Relaxed surfaces of SrAg2O4 (P42/mmc)

Miller indices refer to the conventional cell with roughly a = 6.1 Å, c = 5.7 Å. A slab's termination, or an adsorbate's site, needn't be the most stable one. Unless it was free, the lattice is the bulk crystal's, which may come from another functional.

A (210) slab (32 Ag, 64 O and 16 Sr atoms), relaxed in r2SCAN with the first 42 atoms held:
112
Lattice="11.2776 0 0 0 14.1091 0 0 0 26.6873" pbc="T T F"
O 1.41 7.693 11.429
O 4.229 7.693 11.429
O 7.049 7.693 11.429
O 9.868 7.693 11.429
Ag 2.819 13.31 11.745
Ag 8.458 13.31 11.745
Sr 2.819 9.876 11.933
Sr 8.458 9.876 11.933
Ag 2.819 6.443 12.121
Ag 8.458 6.443 12.121
O 1.41 12.06 12.436
O 4.229 12.06 12.436
O 7.049 12.06 12.436
O 9.868 12.06 12.436
O 1.41 5.14 12.706
O 4.229 5.14 12.706
O 7.049 5.14 12.706
O 9.868 5.14 12.706
Ag 0 8.277 12.732
Ag 5.639 8.277 12.732
Sr 0 0 13.344
Sr 5.639 0 13.344
Ag 0 5.832 13.955
Ag 5.639 5.832 13.955
O 1.41 8.969 13.982
O 4.229 8.969 13.982
O 7.049 8.969 13.982
O 9.868 8.969 13.982
O 1.41 2.049 14.251
O 4.229 2.049 14.251
O 7.049 2.049 14.251
O 9.868 2.049 14.251
Ag 2.819 7.666 14.566
Ag 8.458 7.666 14.566
Sr 2.819 4.233 14.755
Sr 8.458 4.233 14.755
Ag 2.819 0.799 14.943
Ag 8.458 0.799 14.943
O 1.41 6.416 15.258
O 4.229 6.416 15.258
O 7.049 6.416 15.258
O 9.868 6.416 15.258
O 1.439 2.671 7.744
O 9.839 2.671 7.744
O 4.191 2.669 7.757
O 7.087 2.669 7.757
Sr 0 11.14 7.988
Ag 0 3.962 8.092
Ag 2.816 4.046 8.131
Ag 5.639 3.952 8.103
Ag 8.462 4.046 8.131
O 1.397 13.069 8.526
O 9.881 13.069 8.526
O 1.373 5.288 8.636
O 4.26 5.275 8.641
O 7.017 5.275 8.641
O 9.904 5.288 8.636
O 4.23 13.169 8.615
O 7.048 13.169 8.615
Sr 2.818 1.064 8.899
Sr 8.46 1.064 8.899
Ag 2.886 11.899 9.304
Ag 8.392 11.899 9.304
Ag 0 13.796 9.83
O 1.399 10.635 9.908
O 9.878 10.635 9.908
Ag 5.639 13.792 9.875
O 4.217 10.63 10.012
O 7.061 10.63 10.012
Sr 5.639 5.841 10.523
Sr 0 5.803 10.551
O 1.396 0.458 11.054
O 4.234 0.462 11.106
O 7.044 0.462 11.106
O 9.882 0.458 11.054
Ag 0 11.403 11.17
Ag 5.639 11.408 11.15
Ag 0 2.701 15.537
Ag 5.639 2.706 15.517
O 1.405 13.647 15.581
O 9.873 13.647 15.581
O 4.243 13.651 15.633
O 7.035 13.651 15.633
Sr 5.639 8.306 16.136
Sr 0 8.268 16.164
O 1.422 3.479 16.675
O 9.856 3.479 16.675
Ag 0 0.317 16.813
O 4.24 3.474 16.78
O 7.038 3.474 16.78
Ag 5.639 0.313 16.857
Ag 2.753 2.21 17.383
Ag 8.525 2.21 17.383
Sr 2.821 13.045 17.789
Sr 8.457 13.045 17.789
O 1.378 8.835 18.046
O 9.899 8.835 18.046
O 1.409 0.94 18.073
O 9.869 0.94 18.073
O 4.266 8.821 18.051
O 7.012 8.821 18.051
O 4.242 1.04 18.161
O 7.036 1.04 18.161
Ag 2.823 10.063 18.556
Ag 5.639 10.147 18.595
Ag 8.455 10.063 18.556
Ag 0 10.157 18.584
Sr 5.639 2.97 18.699
O 1.448 11.44 18.93
O 4.2 11.438 18.944
O 7.078 11.438 18.944
O 9.83 11.44 18.93

A (210) slab (16 Ag, 32 O and 8 Sr atoms), relaxed in r2SCAN with the first 22 atoms held:
56
Lattice="5.6388 0 0 0 14.1091 0 0 0 28.6015" pbc="T T F"
Sr 2.819 9.876 11.933
Ag 2.819 6.443 12.121
O 1.41 12.06 12.436
O 4.229 12.06 12.436
O 1.41 5.14 12.706
O 4.229 5.14 12.706
Ag 0 8.277 12.732
Sr 0 0 13.344
Ag 0 5.832 13.955
O 1.41 8.969 13.982
O 4.229 8.969 13.982
O 1.41 2.049 14.251
O 4.229 2.049 14.251
Ag 2.819 7.666 14.566
Sr 2.819 4.233 14.755
Ag 2.819 0.799 14.943
O 1.41 6.416 15.258
O 4.229 6.416 15.258
O 1.41 13.606 15.527
O 4.229 13.606 15.527
Ag 0 2.634 15.554
Sr 0 8.465 16.165
Sr 0 11.389 8.094
O 1.359 13.421 8.373
O 4.28 13.421 8.373
Sr 2.819 1.016 9.178
Ag 2.819 11.984 9.167
Ag 0 13.995 9.763
O 1.345 10.625 9.893
O 4.294 10.625 9.893
Sr 0 5.761 10.888
O 1.424 0.523 11.046
O 4.215 0.523 11.046
Ag 0 11.388 11.175
O 1.393 7.658 11.366
O 4.246 7.658 11.366
Ag 2.819 13.295 11.723
O 1.468 3.342 16.685
O 4.171 3.342 16.685
Ag 0 0.205 16.798
O 1.405 10.437 17.089
O 4.234 10.437 17.089
Ag 2.819 2.048 17.413
Sr 2.819 12.625 17.547
Ag 2.819 9.175 17.779
O 1.48 0.692 18.021
O 4.159 0.692 18.021
O 1.346 7.93 18.256
O 4.292 7.93 18.256
Ag 0 11.001 18.427
Ag 0 8.512 19.629
O 1.486 11.66 19.553
O 4.152 11.66 19.553
Ag 2.819 10.375 20.281
O 1.466 9.051 20.85
O 4.173 9.051 20.85

A (210) slab (16 Ag, 32 O and 8 Sr atoms), relaxed in r2SCAN with the first 22 atoms held:
56
Lattice="5.6388 0 0 0 14.1091 0 0 0 28.6015" pbc="T T F"
Sr 2.819 9.876 11.933
Ag 2.819 6.443 12.121
O 1.41 12.06 12.436
O 4.229 12.06 12.436
O 1.41 5.14 12.706
O 4.229 5.14 12.706
Ag 0 8.277 12.732
Sr 0 0 13.344
Ag 0 5.832 13.955
O 1.41 8.969 13.982
O 4.229 8.969 13.982
O 1.41 2.049 14.251
O 4.229 2.049 14.251
Ag 2.819 7.666 14.566
Sr 2.819 4.233 14.755
Ag 2.819 0.799 14.943
O 1.41 6.416 15.258
O 4.229 6.416 15.258
O 1.41 13.606 15.527
O 4.229 13.606 15.527
Ag 0 2.634 15.554
Sr 0 8.465 16.165
Sr 0 11.385 8.054
O 1.396 13.34 8.36
O 4.242 13.34 8.36
Sr 2.819 0.988 9.193
Ag 2.819 11.974 9.157
Ag 0 13.972 9.773
O 1.363 10.653 9.866
O 4.275 10.653 9.866
Sr 0 5.759 10.888
O 1.443 0.535 11.071
O 4.196 0.535 11.071
Ag 0 11.407 11.165
O 1.395 7.657 11.358
O 4.244 7.657 11.358
Ag 2.819 13.308 11.742
O 1.469 3.34 16.688
O 4.17 3.34 16.688
Ag 0 0.205 16.797
O 1.407 10.433 17.094
O 4.232 10.433 17.094
Ag 2.819 2.047 17.417
Sr 2.819 12.621 17.545
Ag 2.819 9.173 17.793
O 1.48 0.691 18.021
O 4.159 0.691 18.021
O 1.342 7.937 18.269
O 4.297 7.937 18.269
Ag 0 11.004 18.426
Ag 0 8.512 19.64
O 1.483 11.668 19.557
O 4.156 11.668 19.557
Ag 2.819 10.381 20.285
O 1.426 9.107 20.881
O 4.213 9.107 20.881

A (310) slab (24 Ag, 48 O and 12 Sr atoms), relaxed in r2SCAN with the first 32 atoms held:
84
Lattice="5.6388 0 0 0 19.9533 0 0 0 26.9909" pbc="T T F"
O 1.41 17.056 11.31
O 4.229 17.056 11.31
O 1.41 6.888 11.691
O 4.229 6.888 11.691
Ag 0 10.675 11.932
Ag 2.819 5.554 12.198
O 1.41 13.777 12.403
O 4.229 13.777 12.403
Sr 2.819 8.979 12.498
Sr 0 18.956 12.498
O 1.41 4.181 12.593
O 4.229 4.181 12.593
Ag 2.819 12.404 12.797
Ag 0 7.283 13.063
O 1.41 11.07 13.305
O 4.229 11.07 13.305
O 1.41 0.902 13.686
O 4.229 0.902 13.686
Ag 0 4.689 13.928
Ag 2.819 19.521 14.194
O 1.41 7.791 14.398
O 4.229 7.791 14.398
Sr 2.819 2.993 14.493
Sr 0 12.97 14.493
O 1.41 18.148 14.588
O 4.229 18.148 14.588
Ag 2.819 6.418 14.792
Ag 0 1.297 15.058
O 1.41 5.084 15.3
O 4.229 5.084 15.3
O 1.41 14.87 15.681
O 4.229 14.87 15.681
O 1.448 2.452 7.305
O 4.191 2.452 7.305
O 1.439 18.585 7.646
O 4.2 18.585 7.646
Ag 0 3.65 7.861
Ag 2.819 3.729 7.914
Sr 2.819 0.579 8.195
Ag 2.819 17.223 8.172
O 1.375 4.877 8.602
O 4.264 4.877 8.602
O 1.444 15.876 8.742
O 4.194 15.876 8.742
Sr 0 11.08 8.762
Ag 0 19.052 8.95
O 1.397 12.817 9.666
O 4.242 12.817 9.666
Ag 0 16.536 9.941
Ag 2.819 11.513 10.194
O 1.4 19.709 10.262
O 4.239 19.709 10.262
O 1.393 10.139 10.549
O 4.246 10.139 10.549
Sr 0 5.121 10.568
Sr 2.819 15.047 10.643
Ag 2.819 18.368 10.728
Ag 0 13.301 11.06
Ag 0 18.624 15.931
Ag 2.819 13.557 16.263
Sr 2.819 16.878 16.348
O 1.393 1.833 16.441
O 4.246 1.833 16.441
Sr 0 6.851 16.423
O 1.4 12.216 16.729
O 4.239 12.216 16.729
Ag 2.819 0.459 16.797
Ag 0 15.389 17.05
O 1.397 19.108 17.325
O 4.242 19.108 17.325
Ag 0 12.873 18.041
Sr 0 0.892 18.229
O 1.444 16.05 18.249
O 4.194 16.05 18.249
O 1.375 7.095 18.389
O 4.264 7.095 18.389
Sr 2.819 11.393 18.796
Ag 2.819 14.702 18.819
Ag 2.819 8.243 19.077
Ag 0 8.322 19.13
O 1.439 13.34 19.345
O 4.2 13.34 19.345
O 1.448 9.519 19.686
O 4.191 9.519 19.686

A (110) slab (12 Ag, 24 O and 6 Sr atoms), relaxed in r2SCAN:
42
Lattice="5.6388 0 0 0 8.9234 0 0 0 28.785" pbc="T T F"
O 1.424 0.014 6.493
O 4.243 8.91 6.493
Ag 2.835 0.112 7.819
Ag 0.015 8.811 7.819
O 1.425 0.01 9.289
O 4.244 8.913 9.289
O 1.417 4.463 10.104
O 4.236 4.461 10.104
Sr 0.006 1.957 10.166
Sr 2.826 6.967 10.166
Ag 2.826 3.514 11.17
Ag 0.006 5.41 11.17
O 1.424 2.451 12.175
O 4.226 2.45 12.176
O 1.407 6.473 12.176
O 4.244 6.473 12.175
Ag 0.006 3.497 13.159
Ag 2.825 5.426 13.159
O 1.415 4.462 14.217
O 4.235 4.462 14.217
Sr 2.825 2.231 14.393
Sr 0.005 6.693 14.393
O 1.415 0 14.568
O 4.235 0 14.568
Ag 0.006 0.965 15.626
Ag 2.825 7.959 15.626
O 1.424 2.011 16.61
O 4.226 2.012 16.609
O 1.407 6.912 16.609
O 4.244 6.912 16.61
Ag 2.826 0.948 17.615
Ag 0.006 7.975 17.615
Sr 0.006 2.505 18.619
Sr 2.826 6.418 18.619
O 4.236 0.001 18.681
O 1.417 8.922 18.681
O 1.425 4.451 19.496
O 4.244 4.472 19.496
Ag 2.835 4.349 20.966
Ag 0.015 4.574 20.966
O 1.424 4.448 22.292
O 4.243 4.475 22.292
